Relaxed point defects in MgCd2ZnSe4 (I-4)

Each is one defect in a periodic cell, named by the atoms that it adds and removes. Nearby atoms may have rearranged, and its site needn't be the most stable one. Unless it was free, the lattice is the bulk crystal's, which may come from another functional.

P in place of one Se atom (Cd12Mg6PSe23Zn6, charge +1), relaxed in r2SCAN+rVV10:
48
Lattice="2.973 -8.9191 -5.9215 2.973 8.9191 -5.9215 8.9191 -2.973 5.9215" pbc="T T T"
Cd 5.566 -2.698 -9.252
Zn 8.884 -0.081 -8.749
Se 4.366 4.532 -7.505
Se 4.329 -1.454 -7.362
Se 10.259 -1.53 -7.361
Se 7.541 1.458 -7.432
Mg 2.989 -8.874 -5.94
Cd 5.968 0.017 -5.948
Cd 11.885 -0.022 -5.92
Cd 5.96 -6.071 -5.815
Mg 9.006 -3.115 -5.823
Se 7.36 -1.661 -4.461
Se 4.44 1.601 -4.53
Se 7.461 4.428 -4.53
Se 4.557 -4.33 -4.429
Se 13.335 -1.612 -4.377
Se 10.458 1.671 -4.412
Se 4.52 7.551 -4.407
Se 7.333 -7.643 -4.227
Se 10.555 -4.315 -4.242
Zn 6.213 2.745 -3.412
Cd 9.173 -0.251 -3.285
Cd 8.943 -5.967 -2.965
Cd 3.005 -5.932 -3.008
Cd 2.984 0.026 -2.973
Zn 5.947 -2.982 -2.93
Zn 11.93 -2.907 -2.838
Se 4.606 -1.487 -1.552
Se 10.52 -7.504 -1.493
Se 7.354 -4.395 -1.548
Se 10.505 -1.487 -1.452
Se 1.38 1.563 -1.543
Se 10.527 4.429 -1.493
P 6.715 2.084 -1.284
Se 5.08 3.823 -1.268
Mg 5.98 -5.917 -0.075
Cd 2.968 -2.932 -0.086
Mg 11.901 0.115 -0.051
Cd 8.747 3.012 -0.127
Mg 11.859 -5.984 0.035
Cd 8.868 -2.96 0.038
Mg 5.847 0.089 0.026
Se 10.24 1.364 1.417
Se 10.358 -4.551 1.513
Se 7.435 -1.309 1.49
Zn 8.936 -5.88 2.979
Cd 5.971 -2.949 2.977
Zn 8.882 0.003 2.962

P in place of one Se atom (Cd12Mg6PSe23Zn6, charge +3), relaxed in r2SCAN+rVV10:
48
Lattice="2.973 -8.9191 -5.9215 2.973 8.9191 -5.9215 8.9191 -2.973 5.9215" pbc="T T T"
Cd 5.62 -2.797 -9.321
Zn 8.581 -0.408 -8.548
Se 7.578 1.441 -7.483
Se 7.811 -4.373 -7.387
Se 4.458 -1.542 -7.379
Se 10.381 -1.441 -7.422
Se 4.377 4.411 -7.429
Cd 5.837 -5.763 -6.157
Mg 3.012 -8.857 -5.947
Mg 2.983 -3.04 -5.912
Cd 5.967 0.059 -5.948
Mg 8.982 2.852 -5.903
Cd 6.01 5.713 -5.888
Mg 8.963 -2.76 -5.732
Se 8.086 -7.092 -5.193
Se 4.301 1.489 -4.5
Se 4.581 7.497 -4.504
Se 4.564 -4.366 -4.419
Se 13.377 -1.624 -4.389
Se 7.318 -1.467 -4.269
Se 10.481 1.574 -4.311
Se 7.43 4.135 -4.338
Se 10.508 -4.02 -4.181
Zn 5.899 2.611 -3.262
Cd 9.341 -0.377 -3.112
Cd 2.998 -5.949 -3.03
Zn 5.988 -3.052 -2.953
Cd 2.899 -0.126 -2.951
Cd 9.107 -5.832 -2.937
Zn 11.947 2.913 -2.872
Cd 8.924 5.785 -2.893
Zn 12.102 -2.896 -2.748
Se 7.289 -4.541 -1.554
Se 4.511 -1.693 -1.563
Se 1.391 1.545 -1.597
Se 10.538 -7.509 -1.545
Se 10.584 4.364 -1.448
Se 10.59 -1.645 -1.3
P 6.302 2.785 -1.001
Cd 8.982 -8.88 0.05
Cd 8.887 -3.18 0.018
Mg 11.812 0.113 0.02
Cd 8.694 3.318 0.012
Mg 5.844 -0.509 0.118
Se 10.069 1.412 1.332
Se 10.354 -4.715 1.538
Se 7.513 -1.546 1.58
Zn 8.881 -0.018 2.928

P in place of one Se atom (Cd12Mg6PSe23Zn6, atomic moments summing to 0.6 μB), loosely relaxed in r2SCAN+rVV10:
48
Lattice="2.973 -8.9191 -5.9215 2.973 8.9191 -5.9215 8.9191 -2.973 5.9215" pbc="T T T"
Mg 5.951 -0.001 -11.835
Cd 5.963 -2.986 -8.882
Se 4.329 4.508 -7.454
Se 7.609 -4.543 -7.448
Se 10.287 -1.45 -7.436
Se 4.333 -1.434 -7.447
Se 7.561 1.442 -7.441
Cd 5.965 -5.95 -5.928
Mg 8.931 -2.975 -5.907
Cd 5.937 0.009 -5.921
Cd 11.884 -0.005 -5.918
Cd 5.928 5.943 -5.928
Se 7.396 -7.558 -4.399
Se 10.478 -4.357 -4.42
Se 4.521 -4.334 -4.413
Se 7.389 -1.583 -4.382
Se 13.339 -1.597 -4.395
Se 4.493 1.628 -4.426
Se 10.442 1.624 -4.396
Se 7.389 4.348 -4.421
Se 4.513 7.557 -4.386
Zn 5.966 -8.914 -2.956
Cd 2.987 -5.933 -2.959
Cd 8.934 -5.946 -2.97
Zn 5.945 -2.965 -2.954
Zn 11.879 -2.964 -2.982
Cd 2.988 0.008 -2.971
Zn 6.054 2.879 -2.972
Cd 8.836 0.118 -2.92
Cd 8.931 5.919 -2.948
Se 10.527 -7.488 -1.513
Se 7.326 -4.409 -1.53
Se 4.566 -1.544 -1.518
Se 10.491 -1.496 -1.548
Se 1.374 1.526 -1.511
P 7.23 1.558 -1.473
Se 10.532 4.406 -1.488
Cd 8.846 2.873 -0.099
Mg 5.953 -5.929 -0.014
Mg 11.892 -5.948 -0.003
Cd 8.923 -2.961 -0.001
Mg 5.963 -0.01 -0.01
Mg 11.87 0.019 -0.009
Se 10.364 -4.577 1.514
Se 7.481 -1.38 1.541
Se 10.357 1.382 1.531
Zn 8.91 -5.921 2.958
Zn 8.935 -0.007 2.96

P in place of one Se atom (Cd12Mg6PSe23Zn6, charge +2, atomic moments summing to 0.5 μB), relaxed in r2SCAN+rVV10:
48
Lattice="2.973 -8.9191 -5.9215 2.973 8.9191 -5.9215 8.9191 -2.973 5.9215" pbc="T T T"
Cd 5.81 -2.782 -9.056
Zn 8.584 -0.354 -8.577
Se 7.469 -4.217 -7.591
Se 7.543 1.448 -7.45
Se 4.335 -1.396 -7.393
Se 10.349 -1.435 -7.438
Se 4.369 4.439 -7.408
Cd 5.884 -5.791 -6.226
Mg 3.02 -3.017 -5.916
Mg 8.893 -2.922 -5.92
Cd 5.907 0.08 -5.885
Mg 8.926 2.905 -5.888
Mg 2.962 3.013 -5.866
Cd 5.989 5.782 -5.849
Se 8.11 -7.07 -5.194
Se 4.563 7.603 -4.538
Se 4.574 -4.415 -4.442
Se 10.526 -4.126 -4.383
Se 7.325 -1.584 -4.381
Se 13.32 -1.569 -4.401
Se 4.43 1.596 -4.348
Se 10.463 1.617 -4.329
Se 7.376 4.171 -4.305
Cd 9.236 -0.335 -3.203
Cd 2.975 -5.937 -3.012
Zn 5.973 -3.075 -2.968
Cd 2.934 -0.072 -2.969
Cd 9.15 -5.8 -2.936
Zn 11.95 -2.87 -2.86
Zn 11.937 2.945 -2.857
Zn 5.74 2.986 -2.883
Cd 8.905 5.809 -2.924
Se 4.526 -1.689 -1.574
Se 1.348 1.493 -1.56
Se 10.557 -7.493 -1.544
Se 7.312 -4.535 -1.548
Se 10.51 4.338 -1.45
Se 10.514 -1.571 -1.362
P 6.687 2.009 -0.94
Mg 11.833 -11.848 -0.02
Cd 8.938 -8.846 0.011
Cd 8.908 -3.151 0.035
Mg 6.02 -0.453 -0.049
Cd 8.84 2.98 0.072
Se 10.375 -4.701 1.546
Se 10.309 1.381 1.518
Se 7.522 -1.519 1.587
Zn 8.925 -0.022 2.943

P in place of one Se atom (Cd32Mg16PSe63Zn16, charge -1), relaxed in r2SCAN+rVV10:
128
Lattice="0 -11.8922 -11.8431 -11.8922 0 -11.8431 11.8922 0 -11.8431" pbc="T T T"
Zn 2.97 -11.89 -32.566
Cd 0.005 -8.925 -32.544
Se 1.612 -10.462 -31.113
Cd 5.928 -11.879 -29.581
Mg 2.979 -8.922 -29.589
Cd 0.014 -5.961 -29.584
Se -1.441 -10.252 -28.097
Se 4.488 -10.298 -28.076
Se 1.436 -7.57 -28.087
Zn 5.915 -8.921 -26.653
Cd -2.933 -11.877 -26.649
Zn 0.104 -9.026 -26.555
Zn -5.938 -8.92 -26.648
Cd -2.962 -5.953 -26.619
Cd 2.981 -5.996 -26.633
Zn 0.002 -2.982 -26.647
Cd 2.839 -11.771 -26.514
Se -4.569 -10.353 -25.206
P 1.306 -10.374 -25.177
Se 7.297 -10.357 -25.206
Se -1.346 -7.482 -25.227
Se 4.585 -7.5 -25.179
Se 1.366 -4.424 -25.212
Cd 2.845 -9.028 -23.807
Mg -5.935 -11.886 -23.695
Mg 0.03 -11.86 -23.725
Cd -8.914 -8.915 -23.678
Cd -2.931 -8.911 -23.691
Cd 8.907 -8.923 -23.684
Mg 0.004 -5.97 -23.689
Mg 5.936 -5.958 -23.695
Cd -2.978 -2.977 -23.677
Cd 2.968 -2.986 -23.685
Se -7.471 -10.53 -22.167
Se -1.531 -10.541 -22.162
Se 4.404 -10.507 -22.187
Se 10.365 -10.527 -22.169
Se -4.411 -7.313 -22.174
Se 1.56 -7.308 -22.185
Se 7.474 -7.307 -22.166
Se -1.526 -4.586 -22.17
Se 4.42 -4.584 -22.167
Se 1.53 -1.366 -22.168
Zn 2.984 -11.881 -20.754
Cd 0.017 -8.908 -20.761
Zn -2.97 -11.882 -20.73
Cd -5.94 -8.914 -20.713
Cd 5.928 -8.93 -20.736
Zn 2.963 -5.954 -20.737
Zn -2.972 -5.947 -20.73
Cd -0.003 -2.976 -20.711
Cd 5.945 -2.97 -20.719
Se -4.34 -10.459 -19.277
Se 1.612 -10.452 -19.294
Se 7.554 -10.451 -19.291
Se -7.559 -7.384 -19.283
Se -1.604 -7.389 -19.293
Se 4.336 -7.38 -19.284
Se 10.282 -7.379 -19.283
Se -4.338 -4.508 -19.286
Se 1.617 -4.507 -19.283
Se 7.557 -4.509 -19.283
Se -1.608 -1.431 -19.281
Se 4.338 -1.435 -19.283
Cd 0.005 -11.887 -17.77
Mg -2.973 -8.917 -17.774
Mg 2.972 -8.919 -17.776
Mg 8.92 -8.922 -17.771
Cd -5.949 -5.946 -17.755
Cd -0.003 -5.94 -17.767
Cd 5.944 -5.947 -17.756
Mg -8.915 -2.978 -17.769
Mg -2.973 -2.969 -17.772
Mg 2.97 -2.964 -17.764
Cd -5.938 -0.004 -17.763
Cd -0.001 -0.003 -17.716
Se -1.446 -10.284 -16.246
Se 4.505 -10.281 -16.25
Se -4.504 -7.563 -16.247
Se 1.446 -7.553 -16.248
Se 7.394 -7.554 -16.246
Se -7.396 -4.342 -16.239
Se -1.445 -4.333 -16.249
Se 4.503 -4.331 -16.247
Se 10.447 -4.337 -16.247
Se -4.494 -1.607 -16.241
Se 1.469 -1.609 -16.243
Se 7.389 -1.614 -16.249
Zn 0 -8.918 -14.808
Cd -2.98 -5.943 -14.801
Cd 2.97 -5.932 -14.793
Zn -5.946 -2.973 -14.811
Zn 0.013 -2.952 -14.822
Zn 5.934 -2.959 -14.794
Cd -8.915 -0.002 -14.799
Cd 8.906 0 -14.791
Se 1.365 -10.356 -13.361
Se -1.364 -7.481 -13.362
Se 4.585 -7.478 -13.364
Se -4.592 -4.413 -13.361
Se 1.363 -4.398 -13.359
Se 7.304 -4.406 -13.364
Se -7.307 -1.536 -13.358
Se -1.363 -1.549 -13.362
Se 4.57 -1.511 -13.396
Se 10.528 -1.539 -13.362
Mg 0.003 -5.939 -11.85
Cd 2.985 -2.932 -11.852
Mg 5.914 0 -11.85
Mg 5.95 -5.943 -11.844
Cd -2.97 -2.97 -11.848
Se 1.526 -7.309 -10.323
Se -1.529 -4.583 -10.325
Se 4.412 -4.577 -10.334
Se -4.415 -1.362 -10.326
Se 1.524 -1.363 -10.319
Se 7.469 -1.357 -10.332
Zn -2.972 -5.947 -8.886
Zn 2.976 -5.942 -8.886
Cd 0.008 -2.968 -8.877
Cd 5.943 -2.97 -8.88
Zn 8.917 -0.002 -8.886
Se 1.611 -4.513 -7.438
Se -1.613 -1.437 -7.44
Se 4.332 -1.434 -7.443
Mg -2.971 -2.973 -5.923
Se 1.444 -1.612 -4.406
Mg -0.001 -0.003 -0.003

Li in place of one Zn atom (Cd12LiMg6Se24Zn5, charge +1), relaxed in r2SCAN+rVV10:
48
Lattice="2.973 -8.9191 -5.9215 2.973 8.9191 -5.9215 8.9191 -2.973 5.9215" pbc="T T T"
Cd 5.629 -2.707 -9.262
Zn 8.85 -0.082 -8.72
Se 4.376 4.544 -7.467
Se 4.359 -1.481 -7.384
Se 10.278 -1.519 -7.366
Se 7.532 1.466 -7.412
Mg 2.995 -8.889 -5.93
Cd 11.896 -0.021 -5.906
Cd 5.918 0.065 -5.921
Cd 5.932 -6.103 -5.779
Mg 9.033 -3.112 -5.845
Se 7.342 -1.694 -4.528
Se 4.373 1.559 -4.506
Se 7.51 4.47 -4.5
Se 4.547 -4.335 -4.429
Se 13.349 -1.618 -4.372
Se 10.441 1.653 -4.418
Se 4.558 7.545 -4.429
Se 7.328 -7.655 -4.206
Se 10.526 -4.314 -4.217
Li 5.953 3.003 -3.459
Cd 9.187 -0.326 -3.369
Cd 2.997 -5.922 -2.984
Cd 2.921 -0.002 -3.029
Cd 8.932 -5.987 -2.935
Zn 5.954 -2.976 -2.95
Zn 11.885 2.985 -2.927
Zn 11.963 -2.922 -2.836
Se 7.341 -4.401 -1.565
Se 4.623 -1.442 -1.602
Se 10.529 -7.507 -1.487
Se 10.493 -1.507 -1.493
Se 1.38 1.546 -1.529
Se 10.521 4.441 -1.51
Se 6.775 2.07 -1.271
Se 5.07 3.803 -1.251
Cd 3.076 -2.943 -0.089
Mg 11.919 0.042 -0.07
Mg 11.866 -5.976 0.028
Mg 5.955 -5.883 -0.047
Cd 8.874 -2.98 0.01
Cd 8.886 3.094 0.034
Mg 5.818 0.029 0.086
Se 10.294 1.332 1.435
Se 10.308 -4.605 1.5
Se 7.501 -1.283 1.477
Cd 5.988 -2.909 2.926
Zn 8.909 0.01 2.991

Li in place of one Zn atom (Cd32LiMg16Se64Zn15, charge -1), relaxed in r2SCAN+rVV10:
128
Lattice="0 -11.8922 -11.8431 -11.8922 0 -11.8431 11.8922 0 -11.8431" pbc="T T T"
Cd -0.001 -8.917 -32.534
Se 1.613 -10.459 -31.117
Cd -0.043 -11.865 -29.579
Cd 5.935 -11.881 -29.591
Mg -2.968 -8.946 -29.608
Cd 0.041 -5.967 -29.579
Se -1.471 -10.281 -28.108
Se 4.489 -10.282 -28.088
Se 1.471 -7.552 -28.111
Cd -2.957 -11.858 -26.677
Zn 5.925 -8.918 -26.65
Cd 2.954 -5.979 -26.673
Zn 0.003 -2.99 -26.653
Cd -8.912 -11.891 -26.642
Cd 2.936 -11.866 -26.6
Zn -5.923 -8.915 -26.648
Li 0.003 -8.916 -26.648
Cd -2.937 -5.964 -26.598
Se 1.36 -10.372 -25.176
Se 7.304 -10.356 -25.207
Se -4.576 -10.349 -25.196
Se -1.358 -7.46 -25.178
Se 4.578 -7.486 -25.196
Se 1.367 -4.416 -25.206
Mg -5.936 -11.883 -23.696
Mg 0.029 -11.889 -23.692
Cd 2.953 -8.96 -23.695
Cd -8.914 -8.912 -23.678
Cd -2.947 -8.877 -23.698
Cd 8.914 -8.923 -23.678
Mg 5.938 -5.952 -23.696
Mg -0.027 -5.946 -23.691
Cd -2.976 -2.983 -23.685
Cd 2.967 -2.978 -23.689
Se -7.473 -10.532 -22.17
Se -1.532 -10.532 -22.175
Se 4.428 -10.534 -22.157
Se 10.366 -10.526 -22.165
Se -4.424 -7.303 -22.16
Se 1.536 -7.303 -22.176
Se 7.474 -7.304 -22.17
Se -1.53 -4.569 -22.152
Se 4.419 -4.582 -22.168
Se 1.531 -1.359 -22.17
Zn -8.928 -11.881 -20.722
Zn -2.965 -11.884 -20.735
Cd -5.941 -8.92 -20.72
Cd 0.002 -8.916 -20.744
Cd 5.943 -8.914 -20.718
Zn -2.978 -5.94 -20.727
Zn 2.966 -5.95 -20.736
Cd -5.946 -2.972 -20.717
Cd 0.002 -2.965 -20.711
Cd 5.946 -2.97 -20.715
Se -4.333 -10.459 -19.281
Se 1.612 -10.452 -19.287
Se 7.547 -10.457 -19.298
Se -7.546 -7.377 -19.301
Se -1.609 -7.383 -19.288
Se 4.334 -7.375 -19.28
Se 10.278 -7.374 -19.274
Se -4.339 -4.507 -19.276
Se 1.616 -4.507 -19.281
Se 7.559 -4.509 -19.284
Se -1.616 -1.439 -19.291
Se 4.332 -1.432 -19.284
Mg -8.924 -8.886 -17.767
Mg -2.974 -8.916 -17.771
Mg 2.976 -8.92 -17.77
Cd -5.959 -5.942 -17.754
Cd -0.004 -5.94 -17.762
Mg -8.915 -2.982 -17.766
Mg -2.977 -2.964 -17.768
Mg 2.965 -2.961 -17.762
Mg 8.926 -2.981 -17.762
Cd -5.935 -0.001 -17.755
Cd 5.956 -5.952 -17.747
Se 4.499 -4.331 -16.251
Se 10.451 -4.341 -16.252
Se 1.441 -1.599 -16.253
Se 7.392 -1.61 -16.252
Se -1.445 -10.282 -16.247
Se 4.508 -10.276 -16.246
Se -4.505 -7.558 -16.247
Se 1.446 -7.553 -16.247
Se 7.404 -7.55 -16.243
Se -7.389 -4.331 -16.236
Se -1.448 -4.332 -16.246
Se -4.504 -1.615 -16.239
Zn 0.001 -8.917 -14.809
Cd -2.98 -5.943 -14.799
Cd 2.975 -5.938 -14.791
Zn -5.947 -2.972 -14.807
Zn -0.002 -2.95 -14.81
Zn 5.945 -2.97 -14.809
Cd 8.917 -0.004 -14.792
Se 1.364 -10.353 -13.362
Se -1.364 -7.481 -13.362
Se 4.588 -7.478 -13.364
Se -4.587 -4.409 -13.357
Se 1.358 -4.402 -13.363
Se 7.304 -4.404 -13.372
Se -7.304 -1.533 -13.358
Se -1.366 -1.524 -13.365
Se 4.587 -1.535 -13.373
Se 10.534 -1.54 -13.364
Mg 0.002 -5.942 -11.847
Mg 5.957 -5.94 -11.85
Cd -2.965 -2.961 -11.847
Cd 2.977 -2.959 -11.844
Mg 5.938 -0.004 -11.85
Se 1.525 -7.309 -10.322
Se -1.532 -4.583 -10.328
Se 4.421 -4.577 -10.335
Se -4.417 -1.36 -10.324
Se 1.531 -1.374 -10.309
Se 7.471 -1.366 -10.333
Zn -2.966 -5.952 -8.88
Zn 2.977 -5.937 -8.891
Cd -0.002 -2.977 -8.869
Zn 2.979 -0.005 -8.883
Zn 8.914 -0.004 -8.89
Se 1.616 -4.503 -7.449
Se -1.615 -1.436 -7.438
Se 4.339 -1.439 -7.432
Cd 0.005 -0.001 -5.919
Se 1.449 -1.61 -4.403
Mg -0.002 0 -0.003

Tl in place of one Mg atom (Cd12Mg5Se24TlZn6, charge +1), loosely relaxed in r2SCAN+rVV10:
48
Lattice="2.973 -8.9191 -5.9215 2.973 8.9191 -5.9215 8.9191 -2.973 5.9215" pbc="T T T"
Cd 5.904 -3.003 -8.845
Se 7.567 -4.499 -7.446
Se 4.337 -1.435 -7.436
Se 10.267 -1.437 -7.447
Se 7.55 1.444 -7.428
Se 4.328 4.496 -7.438
Cd 5.988 -5.909 -5.886
Mg 2.977 -2.971 -5.922
Mg 8.911 -2.963 -5.917
Cd 5.949 -0.002 -5.912
Se 7.394 -7.561 -4.408
Se 4.509 -4.327 -4.404
Se 10.446 -4.337 -4.414
Se 7.381 -1.614 -4.402
Se 13.285 -1.556 -4.353
Se 4.514 1.617 -4.407
Se 10.444 1.603 -4.398
Se 7.378 4.321 -4.402
Se 4.551 7.502 -4.352
Cd 8.915 -5.94 -2.962
Zn 5.957 -2.974 -2.955
Cd 3.023 -0.047 -3.012
Cd 8.912 -0.014 -2.966
Zn 5.946 2.964 -2.951
Zn 5.965 -8.862 -2.937
Cd 3.017 -5.914 -2.932
Zn 11.855 -3.016 -2.939
Se 1.435 1.577 -1.58
Se 10.466 4.362 -1.592
Se 10.533 -7.472 -1.522
Se 7.307 -4.422 -1.52
Se 4.59 -1.538 -1.516
Se 10.53 -1.534 -1.526
Se 7.307 1.519 -1.527
Cd 8.887 -8.883 -0.044
Mg 5.952 -5.944 0.005
Cd 3 -3.013 -0.04
Cd 8.917 -2.977 -0.021
Mg 5.952 -0.004 -0.004
Mg 11.89 -0.015 -0.001
Cd 8.878 2.94 0.024
Se 10.356 -4.582 1.507
Se 7.489 -1.367 1.512
Se 10.363 1.361 1.511
Zn 8.964 -5.982 2.921
Cd 5.901 -2.93 2.907
Zn 8.885 0.031 2.934
Tl 8.916 -2.975 5.905

Tl in place of one Mg atom (Cd12Mg5Se24TlZn6, charge -1), relaxed in r2SCAN+rVV10:
48
Lattice="2.973 -8.9191 -5.9215 2.973 8.9191 -5.9215 8.9191 -2.973 5.9215" pbc="T T T"
Cd 5.92 -3.077 -8.873
Zn 8.954 -0.098 -8.892
Cd 5.864 2.957 -8.795
Se 7.614 1.425 -7.504
Se 7.67 -4.452 -7.417
Se 4.326 -1.51 -7.406
Se 10.342 -1.435 -7.394
Se 4.284 4.514 -7.374
Tl 3.324 -8.362 -6.053
Cd 6 -5.923 -5.96
Cd 6.05 -0.067 -6.03
Mg 2.97 -3.049 -5.918
Mg 8.975 -2.938 -5.876
Mg 8.901 2.939 -5.922
Cd 5.912 5.948 -5.888
Cd 11.891 -0.024 -5.81
Mg 2.935 2.984 -5.814
Se 4.646 1.564 -4.554
Se 7.363 -7.595 -4.429
Se 4.479 -4.427 -4.389
Se 7.388 -1.637 -4.374
Se 10.401 1.602 -4.371
Se 7.389 4.32 -4.432
Se 10.411 -4.349 -4.332
Se 4.532 7.433 -4.284
Se 13.132 -1.576 -4.149
Cd 3.079 -0.106 -3.137
Cd 8.906 -6.025 -2.955
Zn 5.932 -3.039 -2.977
Zn 5.922 2.964 -3.001
Cd 8.893 5.927 -2.975
Cd 8.901 -0.017 -2.907
Zn 11.832 2.957 -2.912
Zn 11.779 -3.006 -2.798
Se 1.986 2.073 -2.251
Se 10.557 4.502 -1.571
Se 10.521 -7.562 -1.505
Se 7.304 -4.46 -1.518
Se 4.57 -1.586 -1.543
Se 7.275 1.549 -1.532
Se 10.444 -1.529 -1.38
Mg 5.916 -0.001 -0.055
Cd 8.866 3.166 -0.144
Cd 8.854 -3.016 0.069
Se 10.253 1.557 1.348
Se 10.333 -4.671 1.504
Se 7.416 -1.345 1.5
Zn 8.899 0.094 2.805

Tl in place of one Mg atom (Cd32Mg15Se64TlZn16, atomic moments summing to 0.7 μB), relaxed in r2SCAN+rVV10:
128
Lattice="0 -11.8922 -11.8431 -11.8922 0 -11.8431 11.8922 0 -11.8431" pbc="T T T"
Se 1.623 -10.451 -31.108
Cd 0 -11.885 -29.59
Se -1.447 -10.273 -28.085
Se 4.501 -10.271 -28.08
Se 1.449 -7.551 -28.082
Cd -2.973 -11.885 -26.634
Cd 2.973 -11.885 -26.633
Zn -0.001 -8.914 -26.646
Cd 2.971 -5.936 -26.634
Se -4.585 -10.348 -25.205
Se 1.362 -10.348 -25.202
Se 7.304 -10.34 -25.204
Se -1.362 -7.473 -25.206
Se 4.581 -7.474 -25.204
Se 1.356 -4.395 -25.209
Mg -5.945 -11.882 -23.689
Mg -0.001 -11.885 -23.691
Mg 5.946 -11.88 -23.688
Cd -8.869 -8.874 -23.665
Cd -2.972 -8.911 -23.682
Cd 2.969 -8.908 -23.678
Mg -0.005 -5.932 -23.692
Se -7.472 -10.525 -22.16
Se -1.529 -10.523 -22.171
Se 4.416 -10.52 -22.169
Se -4.419 -7.302 -22.17
Se 1.523 -7.294 -22.171
Se 7.456 -7.276 -22.159
Se -1.538 -4.574 -22.169
Se 4.436 -4.595 -22.163
Se 10.229 -10.374 -22.005
Se 1.659 -1.492 -22.015
Zn -8.868 -11.881 -20.672
Zn -2.973 -11.887 -20.732
Zn 2.973 -11.887 -20.732
Zn 8.868 -11.89 -20.673
Cd -5.942 -8.908 -20.715
Cd 0 -8.911 -20.723
Cd 5.948 -8.911 -20.72
Zn -2.977 -5.941 -20.732
Zn 2.976 -5.943 -20.731
Cd -0.031 -3.008 -20.666
Cd -11.865 -8.862 -20.648
Se -4.328 -10.443 -19.288
Se 1.611 -10.448 -19.291
Se -7.556 -7.376 -19.281
Se -1.614 -7.372 -19.294
Se 4.341 -7.372 -19.291
Se 10.264 -7.352 -19.255
Se -4.336 -4.503 -19.284
Se 1.626 -4.516 -19.268
Se 7.553 -4.5 -19.288
Se -1.621 -1.426 -19.267
Se 7.522 -10.443 -19.247
Se 4.371 -1.434 -19.245
Cd -0.003 -11.881 -17.767
Mg -8.911 -8.907 -17.756
Mg -2.974 -8.902 -17.779
Mg 2.976 -8.906 -17.785
Mg 8.913 -8.911 -17.759
Cd -11.876 -5.943 -17.76
Cd -5.946 -5.938 -17.757
Cd -0.016 -5.924 -17.771
Cd 5.945 -5.935 -17.76
Mg -2.981 -2.97 -17.759
Mg 2.974 -2.966 -17.761
Cd -5.957 -0.013 -17.751
Cd -5.934 -11.864 -17.749
Se -1.442 -10.261 -16.259
Se 4.521 -10.256 -16.274
Se 1.455 -7.512 -16.288
Se 10.435 -4.357 -16.278
Se 7.373 -1.616 -16.265
Se -4.501 -7.549 -16.247
Se 7.389 -7.544 -16.247
Se -7.394 -4.328 -16.246
Se -1.451 -4.327 -16.24
Se 4.499 -4.329 -16.247
Se -4.502 -1.607 -16.238
Se 1.446 -1.605 -16.24
Zn 0.003 -8.86 -14.864
Cd -8.874 -0.019 -14.86
Cd -3.019 -11.855 -14.85
Zn -5.951 -8.907 -14.806
Zn 5.953 -8.911 -14.811
Cd -2.974 -5.941 -14.792
Cd 2.976 -5.938 -14.796
Cd 8.914 -5.94 -14.795
Zn -5.943 -2.974 -14.806
Zn 0 -2.969 -14.804
Zn 5.94 -2.969 -14.809
Se 1.517 -10.207 -13.521
Se 10.394 -1.648 -13.506
Se -1.352 -7.479 -13.367
Se 4.611 -7.454 -13.374
Se -4.58 -4.402 -13.361
Se 1.365 -4.403 -13.36
Se 7.286 -4.417 -13.37
Se -7.301 -1.53 -13.368
Se -1.361 -1.531 -13.361
Se 4.589 -1.527 -13.361
Mg -5.946 -5.937 -11.854
Cd -8.885 -2.996 -11.854
Tl 0.008 -11.862 -11.844
Cd -3.002 -8.869 -11.849
Mg 0.005 -5.94 -11.848
Mg 5.946 -5.936 -11.842
Cd -2.969 -2.966 -11.834
Cd 2.974 -2.961 -11.839
Cd 8.875 -2.988 -11.828
Se 1.532 -7.302 -10.321
Se -1.525 -4.581 -10.326
Se 4.416 -4.576 -10.327
Se -4.419 -1.355 -10.328
Se 1.526 -1.355 -10.327
Se 7.469 -1.35 -10.316
Zn -2.975 -5.934 -8.882
Zn 2.978 -5.941 -8.887
Cd -5.948 -2.965 -8.876
Cd -0.001 -2.966 -8.877
Cd 5.941 -2.97 -8.874
Se 1.613 -4.507 -7.451
Se -1.612 -1.429 -7.445
Se 4.328 -1.436 -7.444
Mg -2.978 -2.967 -5.935
Mg 2.971 -2.976 -5.935
Se 1.439 -1.612 -4.419
Zn -0.003 -3.011 -3.012

Ag in place of one Mg atom (AgCd12Mg5Se24Zn6, charge -1), relaxed in r2SCAN+rVV10:
48
Lattice="2.973 -8.9191 -5.9215 2.973 8.9191 -5.9215 8.9191 -2.973 5.9215" pbc="T T T"
Cd 5.973 -2.952 -8.897
Zn 8.94 -0.029 -8.878
Cd 5.924 2.957 -8.884
Se 7.568 1.438 -7.45
Se 7.575 -4.497 -7.434
Se 4.329 -1.449 -7.438
Se 10.313 -1.448 -7.427
Se 4.332 4.512 -7.443
Cd 5.939 -5.957 -5.956
Mg 2.978 -2.984 -5.919
Mg 8.941 -2.97 -5.918
Cd 5.956 -0.004 -5.947
Cd 11.925 -0.027 -5.897
Mg 2.972 2.989 -5.922
Cd 5.917 5.957 -5.899
Se 7.385 -7.553 -4.405
Se 4.508 -4.353 -4.401
Se 10.457 -4.341 -4.395
Se 7.385 -1.617 -4.406
Se 4.517 1.606 -4.426
Se 10.434 1.589 -4.429
Se 7.382 4.321 -4.425
Se 4.548 7.54 -4.359
Se 13.3 -1.591 -4.344
Cd 8.927 -5.956 -2.968
Zn 5.929 -2.973 -2.961
Cd 2.96 0.016 -2.965
Cd 8.91 0.004 -2.96
Zn 5.942 2.977 -2.969
Zn 11.857 2.956 -2.974
Cd 8.922 5.919 -2.964
Zn 11.883 -2.947 -2.948
Se 1.399 1.575 -1.578
Se 10.505 4.382 -1.581
Se 10.533 -7.482 -1.521
Se 7.31 -4.416 -1.524
Se 4.569 -1.538 -1.524
Se 10.5 -1.528 -1.492
Se 7.288 1.521 -1.52
Mg 5.942 -5.952 -0.011
Cd 8.902 -2.98 0.027
Mg 5.931 -0.01 0
Cd 8.93 3 -0.047
Se 10.359 -4.601 1.517
Se 7.469 -1.353 1.524
Se 10.364 1.401 1.497
Zn 8.956 0.016 2.945
Ag 8.921 -2.964 5.908
